Relaxed structures from a DFT study of these cases:
- bulk polar (Pca21) Hf0.5Zr0.5O2; ordered alloy, stress-free
- bulk rock-salt TiN; stress-free
- a shorted capacitor of polar (Pca21) Hf0.5Zr0.5O2 (001) between Ti-ended TiN(111) electrodes; 8 cation planes thick, ordered alloy, rock-salt TiN strained to fit the film, abrupt single-domain model

They can include metastable forms, forms that only their symmetry keeps from distorting, and reference structures, such as a clean host or a free molecule. Many lattices were held, and may come from another functional. Learned potentials proposed many of the starting structures, and made any amorphous part.

A periodic stack of film and electrode (24 Hf, 33 N, 96 O, 40 Ti and 24 Zr atoms), relaxed in r2SCAN+rVV10 with its third lattice vector free:
217
Lattice="5.2453 0 0 0.0046 15.1053 0 -1.57 4.595 30.0534" pbc="T T T"
Zr 2.604 12.524 0.038
O 0.833 1.447 0.717
O 3.49 5.887 0.674
O 0.858 6.515 0.723
O 3.456 0.798 0.815
O 3.511 10.93 0.803
O 0.872 11.475 0.778
O 4.102 3.443 1.033
O 1.465 3.876 1.05
O 4.124 8.503 1.108
O 1.476 13.905 1.104
O 1.487 8.889 1.208
O 4.151 13.562 1.186
Hf 0.205 2.479 2.397
Zr 2.834 4.851 2.383
Hf 0.242 7.523 2.454
Zr 2.845 9.879 2.491
Hf 0.227 12.548 2.462
Zr 2.842 14.912 2.483
O 1.929 1.48 3.203
O 4.593 5.855 3.185
O 1.968 6.516 3.191
O 1.984 11.568 3.222
O 4.578 0.85 3.263
O 4.618 10.888 3.252
O 3.875 3.488 3.646
O 1.238 3.842 3.655
O 3.91 8.503 3.698
O 1.264 8.879 3.734
O 3.902 13.546 3.733
O 1.246 13.914 3.714
Hf -0.108 4.824 4.941
Zr 2.517 2.474 4.953
Zr 2.523 7.501 4.987
Hf -0.097 9.861 5.002
Zr 2.523 12.548 5.01
Hf -0.107 14.903 4.994
O 3.396 5.804 5.692
O 0.758 6.496 5.712
O 3.39 10.847 5.716
O 3.394 15.894 5.732
O 0.775 1.457 5.753
O 0.767 11.536 5.759
O 4.11 3.454 6.221
O 1.463 3.838 6.221
O 4.1 8.49 6.245
O 1.463 8.869 6.249
O 4.103 13.536 6.273
O 1.46 13.916 6.268
Hf 0.228 2.486 7.502
Zr 2.853 4.826 7.495
Hf 0.227 7.515 7.5
Zr 2.841 9.873 7.521
Hf 0.231 12.566 7.53
Zr 2.851 14.912 7.532
O 4.607 5.834 8.248
O 1.985 6.529 8.205
O 1.966 1.493 8.262
O 4.609 10.883 8.255
O 1.976 11.577 8.256
O 4.603 15.927 8.294
O 3.909 3.463 8.777
O 1.27 3.848 8.776
O 3.912 8.506 8.767
O 1.263 8.883 8.759
O 3.911 13.549 8.809
O 1.265 13.93 8.817
Hf -0.105 4.814 10.031
Zr 2.529 7.501 10.022
Hf -0.097 9.866 10.034
Zr 2.522 2.477 10.052
Zr 2.51 12.564 10.068
Hf -0.111 14.898 10.075
O 3.386 10.858 10.737
O 3.397 5.798 10.755
O 0.76 6.49 10.758
O 0.773 11.531 10.846
O 3.397 15.9 10.817
O 0.78 16.56 10.841
O 1.463 8.868 11.244
O 4.113 3.458 11.332
O 1.461 3.829 11.326
O 4.102 8.498 11.287
O 4.087 13.538 11.351
O 1.451 13.917 11.369
Hf 0.254 7.528 12.541
Zr 2.835 9.875 12.536
Hf 0.234 2.486 12.599
Zr 2.861 4.833 12.571
Hf 0.221 12.59 12.619
Zr 2.857 14.917 12.63
O 2 6.542 13.225
O 4.546 10.909 13.281
O -0.667 5.887 13.398
O -0.639 15.922 13.384
O 1.949 16.595 13.428
O 1.893 11.523 13.452
O 1.313 8.92 13.719
O 3.981 8.53 13.799
O 3.926 3.453 13.891
O 1.289 3.885 13.871
O 3.916 13.521 13.904
O 1.304 13.991 13.916
Hf -0.11 9.897 15.03
Zr 2.604 7.521 15.068
Zr 2.415 2.576 15.191
Hf -0.17 4.808 15.151
Zr 2.325 12.554 15.207
Hf -0.169 14.834 15.162
O 1.208 6.164 15.816
O 3.727 11.211 15.985
O 3.734 16.227 15.989
O 1.25 8.702 16.063
O 3.923 6.224 16.153
O 1.097 16.255 16.241
O 3.984 8.73 16.319
O 1.062 11.151 16.318
O 1.127 3.7 16.431
O 3.774 3.686 16.425
O 3.731 13.745 16.364
O 1.055 13.683 16.518
Hf -0.371 12.3 17.398
Hf -0.253 17.435 17.401
Zr 2.457 5.376 17.485
Hf 0.163 7.48 17.464
Zr 2.494 9.607 17.535
Zr 2.583 15.105 17.611
O 3.66 10.896 18.737
N 0.849 5.941 18.777
N 0.847 9.073 18.781
N 3.556 16.614 18.768
O 3.59 13.611 18.877
O 0.969 15.135 18.922
O 0.83 2.951 19.003
O 3.489 4.411 18.999
O 0.88 12.14 18.991
Ti 1.83 7.547 19.982
Ti 1.699 4.566 20.148
Ti -0.778 5.96 20.091
Ti -0.754 9.092 20.083
Ti 1.726 10.539 20.137
Ti -0.818 15.149 20.139
Ti 1.876 16.603 20.148
Ti -0.861 12.112 20.246
Ti 1.801 13.572 20.205
Ti -0.939 18.065 20.168
N 2.66 6.036 21.238
N 0.062 7.555 21.206
N 2.678 9.073 21.237
N -0.003 4.517 21.293
N 0.035 10.567 21.286
N 2.64 12.069 21.307
N 0.049 13.599 21.313
N 2.698 15.095 21.283
N 0.046 16.61 21.299
N 2.626 18.129 21.323
Ti 3.487 7.558 22.397
Ti 0.923 9.044 22.434
Ti 0.901 18.132 22.447
Ti 3.526 4.542 22.464
Ti 0.908 6.076 22.453
Ti 3.545 10.578 22.467
Ti 0.944 12.055 22.491
Ti 3.545 13.625 22.487
Ti 0.943 15.09 22.452
Ti 3.519 16.571 22.515
N 1.762 4.556 23.686
N -0.849 6.063 23.675
N 1.789 7.561 23.683
N -0.825 9.058 23.684
N 1.794 10.553 23.709
N -0.833 12.07 23.723
N 1.797 13.57 23.718
N -0.819 15.093 23.713
N 1.79 16.616 23.695
N -0.844 18.135 23.693
Ti 0.016 4.54 24.931
Ti 2.665 6.053 24.922
Ti 0.04 7.553 24.926
Ti 2.656 9.059 24.943
Ti 0.052 13.579 24.943
Ti 0.046 16.626 24.912
Ti 2.636 18.152 24.913
Ti 0.044 10.569 24.964
Ti 2.672 12.071 24.987
Ti 2.657 15.087 24.95
N 3.492 4.556 26.132
N 0.89 6.054 26.127
N 3.563 7.568 26.132
N 0.937 15.107 26.094
N 3.569 16.616 26.075
N 0.892 18.132 26.1
N 0.938 9.044 26.176
N 3.524 10.57 26.16
N 0.912 12.073 26.16
N 3.533 13.577 26.167
Ti 1.703 4.541 27.24
Ti 1.835 7.514 27.243
Ti -0.808 9.09 27.227
Ti -0.779 15.101 27.187
Ti 1.831 16.615 27.16
Ti -0.854 18.148 27.194
Ti -0.9 6.067 27.264
Ti 1.796 10.556 27.285
Ti -0.81 12.074 27.315
Ti 1.744 13.61 27.295
O 2.736 15.199 28.372
O 0.108 16.647 28.352
O -0.131 4.482 28.52
O 2.646 5.915 28.524
O -0.116 13.673 28.625
O 2.534 18.16 28.58
Zr 0.991 7.017 29.965
Hf 3.612 9.508 30.001
Zr 0.965 12.092 29.979
Hf 3.637 14.45 30.05
Hf 3.526 19.594 29.951

A periodic stack of film and electrode (24 Hf, 33 N, 96 O, 40 Ti and 24 Zr atoms), relaxed in r2SCAN+rVV10 with its third lattice vector free:
217
Lattice="5.2453 0 0 0.0046 15.1053 0 1.0242 0.5338 30.0141" pbc="T T T"
O 3.508 1 0.704
O 0.862 6.587 0.718
O 0.812 11.634 0.719
O 3.508 6.073 0.795
O 3.435 10.991 0.813
O 0.877 1.518 0.998
O 4.087 13.638 1.03
O 1.445 14.06 1.048
O 4.11 3.636 1.116
O 1.425 9.021 1.061
O 1.454 3.946 1.209
O 4.101 8.671 1.219
Zr 2.746 0.069 2.387
Zr 2.815 4.981 2.439
Hf 0.194 7.638 2.441
Hf 0.138 12.681 2.408
Hf 0.164 2.696 2.512
Zr 2.774 9.995 2.491
O 4.49 1.026 3.248
O 1.947 6.68 3.203
O 1.884 11.696 3.185
O 1.876 1.626 3.333
O 4.576 6.013 3.261
O 4.509 11.074 3.268
O 3.783 13.751 3.632
O 1.142 14.056 3.649
O 3.836 3.65 3.732
O 3.846 8.665 3.741
O 1.183 9.025 3.695
O 1.212 4.026 3.762
Zr 2.466 12.715 4.936
Hf 5.078 15.074 4.946
Zr 2.461 2.642 5.04
Hf 5.088 4.991 5.021
Zr 2.474 7.658 5
Hf 5.081 10.024 4.995
O 3.34 5.985 5.749
O 3.338 11.024 5.72
O 0.725 11.686 5.745
O 3.35 0.955 5.755
O 0.701 1.614 5.787
O 0.717 6.66 5.771
O 4.062 13.694 6.22
O 1.419 14.068 6.219
O 4.047 3.63 6.28
O 1.397 4.004 6.29
O 4.052 8.666 6.274
O 1.411 9.037 6.255
Hf 5.407 2.638 7.546
Zr 2.783 4.995 7.545
Hf 5.423 7.697 7.527
Zr 2.792 10.054 7.518
Hf 5.427 12.726 7.496
Zr 2.789 15.061 7.508
O 4.519 0.979 8.31
O 1.918 1.652 8.259
O 4.544 6.03 8.292
O 1.913 6.693 8.285
O 4.556 11.052 8.272
O 1.924 11.738 8.253
O 3.845 3.645 8.797
O 1.206 4.01 8.805
O 3.855 8.686 8.806
O 1.215 9.054 8.806
O 3.853 13.703 8.788
O 1.204 14.088 8.786
Hf 5.097 5.001 10.041
Hf 5.09 10.032 10.049
Zr 2.474 2.605 10.067
Zr 2.482 7.69 10.061
Zr 2.464 12.732 10.059
Hf 5.065 15.052 10.066
O 0.676 1.641 10.771
O 3.363 6.016 10.809
O 3.353 11.028 10.801
O 0.727 11.693 10.794
O 3.353 0.962 10.869
O 0.742 6.652 10.865
O 4.047 3.657 11.287
O 1.406 4.007 11.325
O 1.391 14.078 11.331
O 4.079 8.669 11.354
O 1.431 9.04 11.353
O 4.029 13.698 11.358
Hf 5.399 2.671 12.543
Zr 2.797 4.999 12.568
Hf 5.468 7.701 12.603
Zr 2.837 10.041 12.601
Hf 5.427 12.704 12.568
Zr 2.767 15.025 12.699
O 1.855 1.675 13.183
O 1.938 11.719 13.345
O 4.555 6.051 13.406
O 1.921 6.658 13.432
O 4.594 10.997 13.366
O 4.435 1.108 13.543
O 3.897 3.662 13.767
O 1.129 14.085 13.835
O 1.272 3.978 13.857
O 3.938 8.635 13.905
O 1.316 9.059 13.91
O 3.927 13.572 13.878
Zr 2.542 2.438 14.981
Hf 5.146 4.947 15.066
Hf 5.093 9.984 15.134
Zr 2.393 12.835 15.11
Zr 2.498 7.695 15.185
Hf 4.794 15.032 15.182
O 0.945 1.33 15.989
O 3.775 11.341 16.034
O 1.211 6.254 16.115
O 3.844 6.333 16.146
O 1.132 11.363 16.086
O 3.866 3.82 16.171
O 0.947 13.831 16.33
O 1.258 3.724 16.381
O 1.186 8.829 16.437
O 3.857 8.842 16.427
O 3.713 1.349 16.478
O 3.68 13.803 16.592
Zr 2.206 15.224 17.237
Hf 5.173 7.433 17.393
Hf 5.069 12.388 17.424
Hf 5.085 2.701 17.454
Zr 2.542 5.053 17.452
Zr 2.53 10.145 17.549
O 0.813 1.354 18.709
O 3.361 3.038 18.688
O 0.736 10.775 18.671
O 3.394 12.025 18.696
O 0.707 13.609 18.863
O 3.291 15.12 18.962
Ti 1.666 3.061 20.001
Ti 4.198 4.547 19.97
Ti 1.548 6.101 20.006
Ti 4.225 10.558 20.012
Ti 4.163 1.529 20.089
Ti 4.149 7.56 20.069
Ti 1.504 9.13 20.053
Ti 1.598 12.086 20.083
Ti 4.181 13.611 20.122
Ti 1.528 15.116 20.15
N 5.084 3.046 21.142
N 5.057 6.072 21.109
N 2.402 7.596 21.116
N 2.431 1.543 21.188
N 2.444 4.572 21.152
N 5.027 9.075 21.17
N 2.452 10.585 21.191
N 5.076 12.097 21.18
N 2.434 13.609 21.217
N 5.043 15.123 21.22
Ti 5.91 4.571 22.329
Ti 3.313 6.066 22.321
Ti 5.94 7.564 22.346
Ti 5.938 1.548 22.37
Ti 3.3 3.065 22.361
Ti 3.293 9.083 22.351
Ti 5.909 10.595 22.376
Ti 3.325 12.097 22.381
Ti 5.952 13.609 22.396
Ti 3.333 15.135 22.372
N 4.186 1.56 23.597
N 1.559 3.06 23.588
N 4.19 4.567 23.58
N 1.561 6.071 23.584
N 4.175 7.578 23.599
N 1.556 9.082 23.602
N 4.18 10.58 23.607
N 1.564 12.09 23.611
N 4.192 13.606 23.607
N 1.565 15.146 23.608
Ti 2.445 1.546 24.845
Ti 2.445 4.565 24.787
Ti 5.028 6.081 24.837
Ti 5.069 9.097 24.829
Ti 2.438 13.634 24.841
Ti 5.038 15.137 24.829
Ti 5.07 3.062 24.853
Ti 2.43 7.577 24.858
Ti 2.448 10.602 24.854
Ti 5.046 12.072 24.852
N 5.912 1.544 26.023
N 3.275 3.059 26.04
N 5.921 4.563 26.008
N 3.327 6.088 26.025
N 5.958 7.569 26.023
N 5.914 10.587 26.047
N 3.306 12.106 26.032
N 5.965 13.638 26.009
N 3.33 15.127 25.996
N 3.3 9.082 26.057
Ti 1.593 5.961 27.11
Ti 1.564 12.108 27.134
Ti 4.231 13.62 27.08
Ti 1.633 15.214 27.128
Ti 4.11 1.508 27.174
Ti 1.513 3.053 27.226
Ti 4.112 4.581 27.183
Ti 4.274 7.628 27.162
Ti 1.473 9.109 27.197
Ti 4.151 10.564 27.217
O 5.147 6.033 28.31
O 2.503 13.62 28.312
O 5.112 15.107 28.327
O 4.948 3.059 28.372
O 2.341 10.643 28.419
O 5.041 12.12 28.421
N 2.378 1.519 28.465
N 2.358 4.581 28.494
N 5.048 9.115 28.513
Zr 3.321 3.038 29.769
Hf 6.05 10.55 29.879
Hf 6.212 0.594 30
Hf 6.238 5.506 30.006
Zr 3.638 8.19 30.006
Zr 3.548 13.104 30.009
